Relaxed structures from a DFT study of the Ir2Si-terminated MnP-type IrSi(101) / 7 atomic planes of Ta-terminated rock-salt TaN(111) / Ir2Si-terminated MnP-type IrSi(101) junction

They can include metastable forms and reference structures, such as a clean host or a free molecule. Learned potentials proposed many of the starting structures, and made any amorphous part.

One of the parted halves (48 Ir, 36 N, 48 Si and 48 Ta atoms), relaxed in r2SCAN with the first 48 atoms held:
180
Lattice="6.4104 0 0 0 16.5416 0 0 0 47" pbc="T T F"
Ir 1.603 1.586 6.511
Ir 4.808 1.586 6.511
Ir 0 5.701 6.5
Ir 3.205 5.701 6.5
Ir 1.603 9.857 6.511
Ir 4.808 9.857 6.511
Ir 0 13.971 6.5
Ir 3.205 13.971 6.5
Si 0 8.101 6.732
Si 3.205 8.101 6.732
Si 0 16.372 6.732
Si 3.205 16.372 6.732
Si 0 3.385 7.242
Si 3.205 3.385 7.242
Si 0 11.656 7.242
Si 3.205 11.656 7.242
Si 1.603 5.287 8.249
Si 4.808 5.287 8.249
Si 1.603 13.558 8.249
Si 4.808 13.558 8.249
Si 1.603 0.571 8.759
Si 4.808 0.571 8.759
Si 1.603 8.841 8.759
Si 4.808 8.841 8.759
Ir 1.603 2.971 8.992
Ir 4.808 2.971 8.992
Ir 0 7.086 8.981
Ir 3.205 7.086 8.981
Ir 1.603 11.242 8.992
Ir 4.808 11.242 8.992
Ir 0 15.357 8.981
Ir 3.205 15.357 8.981
Ir 0 1.042 10.703
Ir 3.205 1.042 10.703
Ir 1.603 5.198 10.714
Ir 4.808 5.198 10.714
Ir 0 9.313 10.703
Ir 3.205 9.313 10.703
Ir 1.603 13.469 10.714
Ir 4.808 13.469 10.714
Si 0 3.443 10.936
Si 3.205 3.443 10.936
Si 0 11.714 10.936
Si 3.205 11.714 10.936
Si 0 6.998 11.446
Si 3.205 6.998 11.446
Si 0 15.268 11.446
Si 3.205 15.268 11.446
Si 4.805 0.629 12.426
Si 1.605 8.9 12.426
Si 1.61 0.629 12.452
Si 4.801 8.9 12.452
Si 1.59 4.179 12.978
Si 4.79 4.182 12.971
Si 4.819 12.45 12.978
Si 1.619 12.452 12.972
Ir 0 2.423 13.171
Ir 3.199 2.443 13.192
Ir 1.615 6.57 13.192
Ir 4.773 6.583 13.183
Ir 3.21 10.713 13.192
Ir 6.407 10.693 13.17
Ir 4.796 14.841 13.191
Ir 1.637 14.854 13.183
Ir 1.676 0.51 14.927
Ir 4.836 0.572 14.87
Ir 6.307 4.65 14.894
Ir 1.573 8.842 14.87
Ir 4.736 8.781 14.927
Ir 0.101 12.922 14.894
Ir 3.189 4.643 14.954
Ir 3.222 12.913 14.955
Si 3.126 7.039 15.12
Si 6.359 7.057 15.08
Si 0.051 15.329 15.08
Si 3.284 15.309 15.12
Si 6.399 2.333 15.586
Si 0.01 10.605 15.585
Si 3.213 2.326 15.691
Si 3.196 10.596 15.692
Si 1.488 4.165 16.688
Si 4.921 12.436 16.689
Si 4.663 4.337 16.891
Si 1.745 12.607 16.89
Si 1.424 7.88 17.068
Si 4.985 16.151 17.068
Si 4.641 7.711 17.169
Si 1.768 15.982 17.169
Ir 1.483 1.885 17.439
Ir 2.82 6.017 17.447
Ir 6.386 6.003 17.404
Ir 4.927 10.156 17.439
Ir 0.023 14.274 17.405
Ir 3.589 14.288 17.446
Ir 4.874 1.917 17.453
Ir 1.532 10.188 17.453
Ta 3.015 3.343 19.164
Ta 6.146 3.292 19.238
Ta 0.262 11.561 19.239
Ta 3.394 11.613 19.164
Ta 3.451 0.311 19.316
Ta 2.957 8.582 19.315
Ta 0.464 0.288 19.408
Ta 4.567 5.92 19.382
Ta 5.945 8.557 19.406
Ta 1.842 14.191 19.382
Ta 1.257 5.855 19.683
Ta 5.151 14.127 19.682
N 1.29 7.784 20.438
N 5.119 16.055 20.438
N 3.936 2.204 20.617
N 2.89 4.932 20.603
N 2.471 10.474 20.616
N 3.517 13.204 20.602
N 5.793 4.83 20.734
N 4.357 7.559 20.725
N 0.616 13.1 20.735
N 2.052 15.828 20.727
N 0.411 2.056 20.777
N 5.997 10.325 20.777
Ta 2.179 1.24 21.634
Ta 4.228 9.512 21.632
Ta 1.08 4.015 21.744
Ta 5.326 12.286 21.741
Ta 5.219 1.083 21.8
Ta 6.072 6.732 21.825
Ta 1.188 9.353 21.8
Ta 0.336 15.002 21.825
Ta 2.713 6.732 21.896
Ta 3.696 15.002 21.896
Ta 3.926 3.948 22.081
Ta 2.478 12.219 22.078
N 4.391 5.866 23.011
N 2.019 14.136 23.014
N 0.558 0.231 23.119
N 3.583 0.317 23.105
N 5.85 8.502 23.117
N 2.827 8.587 23.102
N 2.267 2.833 23.164
N 5.507 2.921 23.152
N 4.141 11.105 23.162
N 0.9 11.192 23.151
N 0.627 5.448 23.271
N 5.782 13.719 23.271
Ta 2.475 4.819 24.221
Ta 1.157 7.412 24.167
Ta 3.929 13.091 24.214
Ta 5.25 15.682 24.167
Ta 0.488 2.036 24.515
Ta 3.855 2.031 24.527
Ta 4.132 7.467 24.513
Ta 2.553 10.301 24.523
Ta 5.917 10.307 24.514
Ta 2.274 15.74 24.514
Ta 5.495 4.706 24.551
Ta 0.909 12.975 24.552
N 5.947 6.704 25.427
N 0.461 14.972 25.431
N 5.464 0.829 25.534
N 0.917 3.934 25.508
N 0.941 9.101 25.533
N 5.488 12.205 25.508
N 2.162 1.114 25.574
N 4.245 9.384 25.572
N 3.714 3.818 25.726
N 2.359 6.466 25.665
N 2.696 12.087 25.719
N 4.047 14.734 25.662
Ta 3.848 0.181 26.676
Ta 5.457 2.865 26.684
Ta 3.876 5.598 26.744
Ta 2.557 8.452 26.674
Ta 0.948 11.137 26.681
Ta 2.529 13.866 26.74
Ta 0.684 0.097 26.766
Ta 2.178 2.808 26.833
Ta 0.659 5.628 26.818
Ta 5.722 8.367 26.766
Ta 4.227 11.079 26.834
Ta 5.741 13.897 26.817

One of the parted halves (48 Ir and 48 Si atoms), relaxed in r2SCAN with the first 48 atoms held:
96
Lattice="6.4104 0 0 0 16.5416 0 0 0 47" pbc="T T F"
Si 3.204 1.665 34.791
Si 6.409 1.665 34.791
Si 3.204 9.935 34.791
Si 6.409 9.935 34.791
Si 3.204 5.219 35.301
Si 6.409 5.219 35.301
Si 3.204 13.49 35.301
Si 6.409 13.49 35.301
Ir 1.601 3.464 35.522
Ir 4.806 3.464 35.522
Ir 3.204 7.62 35.534
Ir 6.409 7.62 35.534
Ir 1.601 11.735 35.522
Ir 4.806 11.735 35.522
Ir 3.204 15.89 35.534
Ir 6.409 15.89 35.534
Ir 1.601 5.691 37.245
Ir 4.806 5.691 37.245
Ir 1.601 13.962 37.245
Ir 4.806 13.962 37.245
Ir 3.204 1.576 37.256
Ir 6.409 1.576 37.256
Ir 3.204 9.847 37.256
Ir 6.409 9.847 37.256
Si 1.601 8.092 37.478
Si 4.806 8.092 37.478
Si 1.601 16.362 37.478
Si 4.806 16.362 37.478
Si 1.601 3.375 37.988
Si 4.806 3.375 37.988
Si 1.601 11.646 37.988
Si 4.806 11.646 37.988
Si 3.204 5.277 38.994
Si 6.409 5.277 38.994
Si 3.204 13.548 38.994
Si 6.409 13.548 38.994
Si 3.204 0.561 39.505
Si 6.409 0.561 39.505
Si 3.204 8.832 39.505
Si 6.409 8.832 39.505
Ir 3.204 2.962 39.737
Ir 6.409 2.962 39.737
Ir 1.601 7.076 39.726
Ir 4.806 7.076 39.726
Ir 3.204 11.232 39.737
Ir 6.409 11.232 39.737
Ir 1.601 15.347 39.726
Ir 4.806 15.347 39.726
Ir 1.602 6.657 28.943
Ir 4.807 6.659 28.942
Ir 1.6 14.928 28.943
Ir 4.807 14.929 28.942
Si 1.603 0.765 29.003
Si 4.808 0.768 29.001
Ir 0.001 2.527 28.96
Ir 3.203 2.527 28.96
Si 1.603 9.037 29.002
Si 4.807 9.038 29.002
Ir 3.204 10.798 28.959
Ir 6.41 10.797 28.959
Si 1.603 4.334 29.509
Si 4.808 4.335 29.497
Si 1.601 12.605 29.508
Si 4.808 12.606 29.498
Si 3.205 6.297 30.573
Si 6.409 6.296 30.573
Si 3.204 14.568 30.572
Si 6.409 14.568 30.573
Si 3.204 1.588 31.111
Si 6.409 1.587 31.111
Si 3.205 9.858 31.11
Si 6.408 9.859 31.11
Ir 1.601 8.123 31.341
Ir 4.806 8.12 31.341
Ir 3.212 12.278 31.35
Ir 1.602 16.392 31.343
Ir 4.805 16.392 31.341
Ir 3.214 4.007 31.351
Ir 6.406 4.007 31.351
Ir 6.407 12.278 31.352
Ir 1.601 2.073 33.054
Ir 4.806 2.072 33.055
Ir 0 6.232 33.056
Ir 3.204 6.232 33.056
Ir 1.601 10.344 33.054
Ir 4.805 10.342 33.054
Ir 3.206 14.501 33.056
Ir 6.408 14.503 33.056
Si 1.602 4.475 33.27
Si 4.808 4.476 33.273
Si 1.602 12.747 33.27
Si 4.807 12.745 33.273
Si 1.601 8.028 33.794
Si 4.806 8.028 33.794
Si 1.601 16.298 33.794
Si 4.806 16.3 33.795
